Relaxed structures from a DFT study of the bcc Mo(110) / 15.5 O atoms per nm² / hcp Ru(0001) junction

They can include metastable forms and reference structures, such as a clean host or a free molecule. Learned potentials proposed many of the starting structures, and made any amorphous part.

One of the parted halves (Ru75), relaxed in r2SCAN with the first 30 atoms held:
75
Lattice="8.1495 0 0 1.4341 11.8579 0 0 0 34" pbc="T T F"
Ru 2.098 1.316 25.055
Ru 4.815 1.316 25.055
Ru 7.531 1.316 25.055
Ru 0.755 3.687 25.055
Ru 3.472 3.687 25.055
Ru 6.188 3.687 25.055
Ru 2.129 6.059 25.055
Ru 4.845 6.059 25.055
Ru 7.562 6.059 25.055
Ru 3.502 8.43 25.055
Ru 6.218 8.43 25.055
Ru 8.935 8.43 25.055
Ru 2.159 10.802 25.055
Ru 4.875 10.802 25.055
Ru 7.592 10.802 25.055
Ru 0.743 2.109 27.176
Ru 3.459 2.109 27.176
Ru 6.176 2.109 27.176
Ru 2.116 4.481 27.176
Ru 4.833 4.481 27.176
Ru 7.549 4.481 27.176
Ru 3.489 6.852 27.176
Ru 6.206 6.852 27.176
Ru 8.922 6.852 27.176
Ru 2.146 9.224 27.176
Ru 4.863 9.224 27.176
Ru 7.579 9.224 27.176
Ru 3.52 11.595 27.176
Ru 6.236 11.595 27.176
Ru 8.953 11.595 27.176
Ru 0.74 2.114 18.759
Ru 3.455 2.114 18.758
Ru 6.172 2.112 18.758
Ru 2.113 4.484 18.758
Ru 4.831 4.483 18.758
Ru 7.547 4.486 18.759
Ru 3.488 6.858 18.759
Ru 6.203 6.857 18.758
Ru 8.921 6.854 18.758
Ru 2.143 9.229 18.758
Ru 4.86 9.227 18.758
Ru 7.577 9.228 18.759
Ru 3.518 11.598 18.758
Ru 6.235 11.601 18.758
Ru 8.95 11.599 18.758
Ru 2.097 1.316 20.795
Ru 4.814 1.316 20.795
Ru 7.53 1.317 20.795
Ru 0.755 3.688 20.795
Ru 3.471 3.688 20.796
Ru 6.187 3.688 20.795
Ru 2.128 6.06 20.795
Ru 4.844 6.06 20.795
Ru 7.561 6.059 20.795
Ru 3.501 8.432 20.795
Ru 6.218 8.431 20.795
Ru 8.934 8.431 20.795
Ru 2.159 10.803 20.795
Ru 4.875 10.803 20.795
Ru 7.591 10.803 20.795
Ru 0.742 2.11 22.934
Ru 3.458 2.11 22.933
Ru 6.175 2.111 22.934
Ru 2.115 4.482 22.934
Ru 4.832 4.482 22.934
Ru 7.548 4.482 22.934
Ru 3.489 6.854 22.934
Ru 6.205 6.854 22.933
Ru 8.922 6.854 22.934
Ru 2.145 9.225 22.933
Ru 4.862 9.226 22.934
Ru 7.579 9.225 22.934
Ru 3.519 11.597 22.934
Ru 6.235 11.597 22.934
Ru 8.952 11.597 22.933

One of the parted halves (Mo71O14), relaxed in r2SCAN with the first 28 atoms held:
85
Lattice="8.1495 0 0 1.4341 11.8579 0 0 0 34" pbc="T T F"
Mo 1.506 0.423 6.5
Mo 4.519 1.27 6.5
Mo 7.532 2.117 6.5
Mo 2.396 2.964 6.5
Mo 5.409 3.811 6.5
Mo 8.422 4.658 6.5
Mo 3.285 5.505 6.5
Mo 6.298 6.352 6.5
Mo 1.162 7.199 6.5
Mo 4.175 8.046 6.5
Mo 7.188 8.893 6.5
Mo 2.051 9.74 6.5
Mo 5.064 10.587 6.5
Mo 8.077 11.434 6.5
Mo 0 0 8.745
Mo 3.013 0.847 8.745
Mo 6.026 1.694 8.745
Mo 0.889 2.541 8.745
Mo 3.902 3.388 8.745
Mo 6.915 4.235 8.745
Mo 1.779 5.082 8.745
Mo 4.792 5.929 8.745
Mo 7.805 6.776 8.745
Mo 2.668 7.623 8.745
Mo 5.681 8.47 8.745
Mo 8.694 9.317 8.745
Mo 3.558 10.164 8.745
Mo 6.571 11.011 8.745
Mo 1.507 0.421 10.992
Mo 4.519 1.266 10.984
Mo 7.529 2.111 10.98
Mo 2.393 2.963 10.988
Mo 5.408 3.808 10.986
Mo 8.422 4.653 10.981
Mo 3.288 5.507 10.978
Mo 6.301 6.356 10.977
Mo 1.167 7.196 10.98
Mo 4.177 8.048 10.987
Mo 7.191 8.896 10.982
Mo 2.057 9.741 10.99
Mo 5.067 10.586 10.991
Mo 8.077 11.432 10.986
Mo 6.038 1.658 13.243
Mo 3.905 3.351 13.234
Mo 6.923 4.201 13.227
Mo 1.77 5.051 13.238
Mo 4.798 5.896 13.222
Mo 7.82 6.757 13.217
Mo 8.708 9.285 13.243
Mo 6.582 10.977 13.25
Mo 3.023 0.812 13.254
Mo 0.903 2.507 13.263
Mo 2.693 7.588 13.253
Mo 5.685 8.43 13.254
Mo 3.573 10.117 13.267
Mo 1.446 11.831 13.255
Mo 3.275 5.381 15.442
Mo 6.386 6.256 15.437
Mo 1.55 0.3 15.523
Mo 4.549 1.166 15.524
Mo 7.555 2.024 15.54
Mo 2.405 2.829 15.524
Mo 5.447 3.687 15.456
Mo 8.475 4.542 15.502
Mo 1.195 7.089 15.501
Mo 7.241 8.79 15.509
Mo 2.095 9.608 15.509
Mo 5.118 10.455 15.505
Mo 8.126 11.321 15.506
Mo 4.239 7.848 15.612
O 8.029 0.476 16.69
O 2.879 1.33 16.706
O 5.885 2.189 16.688
O 0.75 3.03 16.707
O 1.655 5.551 16.677
O 7.673 7.241 16.677
O 2.556 8.059 16.692
O 5.56 8.904 16.691
O 8.582 9.789 16.687
O 3.44 10.611 16.675
O 6.439 11.482 16.681
O 3.835 4.029 16.892
O 6.614 4.824 16.901
Mo 4.909 5.53 17.641
O 4.598 6.625 18.858

One of the parted halves (ORu75), relaxed in r2SCAN with the first 30 atoms held:
76
Lattice="8.1495 0 0 1.4341 11.8579 0 0 0 34" pbc="T T F"
Ru 2.098 1.316 25.055
Ru 4.815 1.316 25.055
Ru 7.531 1.316 25.055
Ru 0.755 3.687 25.055
Ru 3.472 3.687 25.055
Ru 6.188 3.687 25.055
Ru 2.129 6.059 25.055
Ru 4.845 6.059 25.055
Ru 7.562 6.059 25.055
Ru 3.502 8.43 25.055
Ru 6.218 8.43 25.055
Ru 8.935 8.43 25.055
Ru 2.159 10.802 25.055
Ru 4.875 10.802 25.055
Ru 7.592 10.802 25.055
Ru 0.743 2.109 27.176
Ru 3.459 2.109 27.176
Ru 6.176 2.109 27.176
Ru 2.116 4.481 27.176
Ru 4.833 4.481 27.176
Ru 7.549 4.481 27.176
Ru 3.489 6.852 27.176
Ru 6.206 6.852 27.176
Ru 8.922 6.852 27.176
Ru 2.146 9.224 27.176
Ru 4.863 9.224 27.176
Ru 7.579 9.224 27.176
Ru 3.52 11.595 27.176
Ru 6.236 11.595 27.176
Ru 8.953 11.595 27.176
O 2.126 6.055 17.633
Ru 2.11 4.372 18.693
Ru 6.204 6.842 18.747
Ru 3.571 6.91 18.692
Ru 8.836 6.908 18.696
Ru 4.842 9.208 18.749
Ru 0.753 2.136 18.751
Ru 3.46 2.137 18.752
Ru 6.165 2.098 18.757
Ru 4.887 4.443 18.771
Ru 7.49 4.448 18.772
Ru 7.596 9.22 18.753
Ru 2.148 9.318 18.766
Ru 3.526 11.587 18.759
Ru 6.239 11.612 18.76
Ru 8.933 11.57 18.757
Ru 2.097 1.316 20.797
Ru 4.816 1.314 20.799
Ru 7.531 1.312 20.797
Ru 0.763 3.689 20.782
Ru 3.463 3.693 20.784
Ru 6.186 3.676 20.803
Ru 2.128 6.06 20.848
Ru 4.832 6.069 20.78
Ru 7.574 6.068 20.78
Ru 3.502 8.417 20.778
Ru 6.217 8.428 20.803
Ru 8.935 8.419 20.777
Ru 2.159 10.813 20.801
Ru 4.878 10.802 20.792
Ru 7.587 10.807 20.795
Ru 0.742 2.114 22.931
Ru 3.457 2.116 22.929
Ru 6.175 2.109 22.937
Ru 2.115 4.482 22.934
Ru 4.834 4.482 22.949
Ru 7.545 4.482 22.949
Ru 6.205 6.849 22.924
Ru 3.488 6.853 22.935
Ru 8.922 6.853 22.937
Ru 2.145 9.228 22.946
Ru 4.859 9.221 22.928
Ru 7.581 9.221 22.928
Ru 3.521 11.597 22.935
Ru 6.233 11.594 22.934
Ru 8.952 11.596 22.935

One of the parted halves (Mo71O13), relaxed in r2SCAN with the first 28 atoms held:
84
Lattice="8.1495 0 0 1.4341 11.8579 0 0 0 34" pbc="T T F"
Mo 1.506 0.423 6.5
Mo 4.519 1.27 6.5
Mo 7.532 2.117 6.5
Mo 2.396 2.964 6.5
Mo 5.409 3.811 6.5
Mo 8.422 4.658 6.5
Mo 3.285 5.505 6.5
Mo 6.298 6.352 6.5
Mo 1.162 7.199 6.5
Mo 4.175 8.046 6.5
Mo 7.188 8.893 6.5
Mo 2.051 9.74 6.5
Mo 5.064 10.587 6.5
Mo 8.077 11.434 6.5
Mo 0 0 8.745
Mo 3.013 0.847 8.745
Mo 6.026 1.694 8.745
Mo 0.889 2.541 8.745
Mo 3.902 3.388 8.745
Mo 6.915 4.235 8.745
Mo 1.779 5.082 8.745
Mo 4.792 5.929 8.745
Mo 7.805 6.776 8.745
Mo 2.668 7.623 8.745
Mo 5.681 8.47 8.745
Mo 8.694 9.317 8.745
Mo 3.558 10.164 8.745
Mo 6.571 11.011 8.745
Mo 1.504 0.422 10.996
Mo 4.518 1.262 10.991
Mo 7.527 2.106 10.977
Mo 2.389 2.958 10.989
Mo 5.404 3.808 10.992
Mo 8.418 4.647 10.98
Mo 3.28 5.506 10.978
Mo 6.301 6.359 10.978
Mo 1.169 7.203 10.979
Mo 4.185 8.046 10.986
Mo 7.194 8.901 10.98
Mo 2.062 9.74 10.995
Mo 5.067 10.591 10.99
Mo 8.077 11.434 10.991
Mo 3.907 3.352 13.242
Mo 6.925 4.191 13.204
Mo 1.773 5.051 13.219
Mo 4.799 5.9 13.227
Mo 7.822 6.761 13.189
Mo 5.677 8.451 13.24
Mo 8.698 9.296 13.235
Mo 3.025 0.813 13.261
Mo 6.036 1.659 13.257
Mo 0.902 2.512 13.271
Mo 2.681 7.593 13.265
Mo 3.569 10.125 13.271
Mo 6.585 10.965 13.273
Mo 1.443 11.836 13.262
Mo 6.353 6.279 15.29
Mo 3.259 5.393 15.439
Mo 1.227 7.126 15.423
Mo 1.553 0.31 15.532
Mo 4.546 1.179 15.537
Mo 7.548 2.043 15.546
Mo 2.371 2.847 15.508
Mo 5.423 3.703 15.464
Mo 8.432 4.629 15.51
Mo 7.246 8.753 15.536
Mo 2.106 9.63 15.515
Mo 5.115 10.456 15.514
Mo 8.152 11.32 15.522
Mo 4.265 7.851 15.648
O 8.021 0.493 16.706
O 2.876 1.365 16.705
O 5.878 2.219 16.697
O 0.733 3.081 16.692
O 1.617 5.626 16.663
O 2.541 8.059 16.677
O 5.607 8.901 16.714
O 8.567 9.728 16.698
O 3.455 10.624 16.693
O 6.451 11.479 16.675
O 3.876 4.123 16.925
O 6.665 4.969 16.859
Mo 4.957 5.639 17.602
O 4.628 6.61 18.92

One of the parted halves (O2Ru75), relaxed in r2SCAN with the first 30 atoms held:
77
Lattice="8.1495 0 0 1.4341 11.8579 0 0 0 34" pbc="T T F"
Ru 2.098 1.316 25.055
Ru 4.815 1.316 25.055
Ru 7.531 1.316 25.055
Ru 0.755 3.687 25.055
Ru 3.472 3.687 25.055
Ru 6.188 3.687 25.055
Ru 2.129 6.059 25.055
Ru 4.845 6.059 25.055
Ru 7.562 6.059 25.055
Ru 3.502 8.43 25.055
Ru 6.218 8.43 25.055
Ru 8.935 8.43 25.055
Ru 2.159 10.802 25.055
Ru 4.875 10.802 25.055
Ru 7.592 10.802 25.055
Ru 0.743 2.109 27.176
Ru 3.459 2.109 27.176
Ru 6.176 2.109 27.176
Ru 2.116 4.481 27.176
Ru 4.833 4.481 27.176
Ru 7.549 4.481 27.176
Ru 3.489 6.852 27.176
Ru 6.206 6.852 27.176
Ru 8.922 6.852 27.176
Ru 2.146 9.224 27.176
Ru 4.863 9.224 27.176
Ru 7.579 9.224 27.176
Ru 3.52 11.595 27.176
Ru 6.236 11.595 27.176
Ru 8.953 11.595 27.176
O 2.115 6.04 17.617
O 4.861 10.802 17.626
Ru 0.769 2.118 18.749
Ru 6.147 2.085 18.749
Ru 2.101 4.371 18.689
Ru 3.56 6.901 18.693
Ru 6.205 6.876 18.747
Ru 8.832 6.89 18.698
Ru 4.856 9.116 18.69
Ru 6.307 11.648 18.691
Ru 8.935 11.564 18.744
Ru 3.428 11.66 18.698
Ru 3.463 2.203 18.764
Ru 4.892 4.434 18.768
Ru 7.491 4.46 18.773
Ru 7.64 9.181 18.766
Ru 2.095 9.27 18.778
Ru 2.096 1.304 20.786
Ru 4.817 1.297 20.781
Ru 7.528 1.309 20.804
Ru 0.759 3.697 20.782
Ru 3.462 3.704 20.788
Ru 6.189 3.675 20.802
Ru 4.835 6.067 20.783
Ru 7.572 6.063 20.786
Ru 3.513 8.418 20.759
Ru 6.209 8.433 20.794
Ru 8.935 8.402 20.782
Ru 2.171 10.824 20.784
Ru 4.873 10.804 20.844
Ru 7.578 10.815 20.78
Ru 2.127 6.055 20.852
Ru 0.744 2.112 22.925
Ru 3.459 2.118 22.942
Ru 6.172 2.105 22.932
Ru 2.115 4.481 22.936
Ru 4.835 4.481 22.949
Ru 3.489 6.857 22.932
Ru 6.205 6.856 22.922
Ru 8.922 6.854 22.942
Ru 4.859 9.221 22.928
Ru 7.584 9.221 22.942
Ru 3.52 11.596 22.938
Ru 6.232 11.592 22.934
Ru 8.953 11.592 22.925
Ru 7.543 4.48 22.951
Ru 2.144 9.226 22.958

One of the parted halves (Mo71O12), relaxed in r2SCAN with the first 28 atoms held:
83
Lattice="8.1495 0 0 1.4341 11.8579 0 0 0 34" pbc="T T F"
Mo 1.506 0.423 6.5
Mo 4.519 1.27 6.5
Mo 7.532 2.117 6.5
Mo 2.396 2.964 6.5
Mo 5.409 3.811 6.5
Mo 8.422 4.658 6.5
Mo 3.285 5.505 6.5
Mo 6.298 6.352 6.5
Mo 1.162 7.199 6.5
Mo 4.175 8.046 6.5
Mo 7.188 8.893 6.5
Mo 2.051 9.74 6.5
Mo 5.064 10.587 6.5
Mo 8.077 11.434 6.5
Mo 0 0 8.745
Mo 3.013 0.847 8.745
Mo 6.026 1.694 8.745
Mo 0.889 2.541 8.745
Mo 3.902 3.388 8.745
Mo 6.915 4.235 8.745
Mo 1.779 5.082 8.745
Mo 4.792 5.929 8.745
Mo 7.805 6.776 8.745
Mo 2.668 7.623 8.745
Mo 5.681 8.47 8.745
Mo 8.694 9.317 8.745
Mo 3.558 10.164 8.745
Mo 6.571 11.011 8.745
Mo 1.502 0.418 11.003
Mo 4.508 1.265 10.991
Mo 7.524 2.11 10.97
Mo 2.404 2.972 10.977
Mo 5.425 3.808 10.972
Mo 8.431 4.659 10.982
Mo 3.298 5.512 10.987
Mo 6.306 6.365 10.982
Mo 1.175 7.21 10.979
Mo 4.183 8.054 10.989
Mo 7.196 8.892 10.996
Mo 2.055 9.741 10.994
Mo 5.07 10.581 10.983
Mo 8.076 11.432 11.005
Mo 3.022 0.795 13.213
Mo 0.864 2.526 13.212
Mo 3.896 3.376 13.215
Mo 6.91 4.249 13.195
Mo 1.796 5.096 13.224
Mo 4.805 5.902 13.227
Mo 2.685 7.601 13.244
Mo 5.699 8.449 13.248
Mo 6.025 1.679 13.269
Mo 7.815 6.742 13.258
Mo 8.713 9.29 13.286
Mo 3.569 10.134 13.286
Mo 6.585 10.983 13.277
Mo 1.451 11.809 13.268
Mo 2.353 2.906 15.229
Mo 7.538 2.073 15.339
Mo 1.533 0.41 15.544
Mo 4.506 1.236 15.53
Mo 5.459 3.834 15.5
Mo 8.501 4.544 15.521
Mo 6.393 6.264 15.49
Mo 1.24 7.126 15.514
Mo 4.303 7.887 15.484
Mo 7.256 8.804 15.537
Mo 5.094 10.515 15.54
Mo 3.37 5.408 15.574
Mo 2.141 9.616 15.562
Mo 8.067 11.39 15.563
O 7.969 0.664 16.643
O 6.901 4.678 16.699
O 7.757 7.197 16.678
O 2.646 7.875 16.692
O 5.572 8.925 16.686
O 8.598 9.831 16.702
O 3.412 10.707 16.712
O 6.395 11.555 16.719
O 2.821 1.663 16.788
O 1.99 4.304 16.806
O 5.324 2.404 17.011
Mo 3.778 3.546 17.568
O 4.19 4.418 18.929

One of the parted halves (O3Ru75), relaxed in r2SCAN with the first 30 atoms held:
78
Lattice="8.1495 0 0 1.4341 11.8579 0 0 0 34" pbc="T T F"
Ru 2.098 1.316 25.055
Ru 4.815 1.316 25.055
Ru 7.531 1.316 25.055
Ru 0.755 3.687 25.055
Ru 3.472 3.687 25.055
Ru 6.188 3.687 25.055
Ru 2.129 6.059 25.055
Ru 4.845 6.059 25.055
Ru 7.562 6.059 25.055
Ru 3.502 8.43 25.055
Ru 6.218 8.43 25.055
Ru 8.935 8.43 25.055
Ru 2.159 10.802 25.055
Ru 4.875 10.802 25.055
Ru 7.592 10.802 25.055
Ru 0.743 2.109 27.176
Ru 3.459 2.109 27.176
Ru 6.176 2.109 27.176
Ru 2.116 4.481 27.176
Ru 4.833 4.481 27.176
Ru 7.549 4.481 27.176
Ru 3.489 6.852 27.176
Ru 6.206 6.852 27.176
Ru 8.922 6.852 27.176
Ru 2.146 9.224 27.176
Ru 4.863 9.224 27.176
Ru 7.579 9.224 27.176
Ru 3.52 11.595 27.176
Ru 6.236 11.595 27.176
Ru 8.953 11.595 27.176
O 7.472 6.05 17.541
O 7.527 1.295 17.611
O 2.221 6.009 17.569
Ru 6.097 2.147 18.698
Ru 0.82 2.159 18.694
Ru 2.141 4.365 18.694
Ru 7.519 4.465 18.722
Ru 3.57 6.898 18.69
Ru 6.116 6.896 18.691
Ru 8.924 6.903 18.662
Ru 4.855 9.179 18.743
Ru 8.95 11.487 18.686
Ru 3.457 2.127 18.752
Ru 4.834 4.403 18.775
Ru 2.131 9.298 18.762
Ru 7.598 9.298 18.763
Ru 3.574 11.559 18.774
Ru 6.175 11.555 18.773
Ru 2.089 1.324 20.789
Ru 4.827 1.315 20.787
Ru 0.758 3.675 20.752
Ru 3.463 3.685 20.803
Ru 6.194 3.655 20.775
Ru 2.116 6.072 20.821
Ru 4.848 6.077 20.763
Ru 7.575 6.079 20.816
Ru 3.505 8.42 20.792
Ru 6.215 8.419 20.791
Ru 8.935 8.414 20.779
Ru 2.153 10.817 20.788
Ru 4.874 10.79 20.804
Ru 7.599 10.821 20.787
Ru 7.529 1.317 20.857
Ru 0.741 2.116 22.934
Ru 3.458 2.113 22.921
Ru 6.177 2.115 22.94
Ru 2.114 4.478 22.938
Ru 3.488 6.844 22.922
Ru 6.208 6.847 22.924
Ru 8.922 6.854 22.937
Ru 2.142 9.227 22.94
Ru 4.861 9.216 22.929
Ru 7.581 9.226 22.939
Ru 3.523 11.593 22.949
Ru 8.954 11.598 22.939
Ru 4.835 4.48 22.954
Ru 7.547 4.484 22.957
Ru 6.231 11.591 22.953
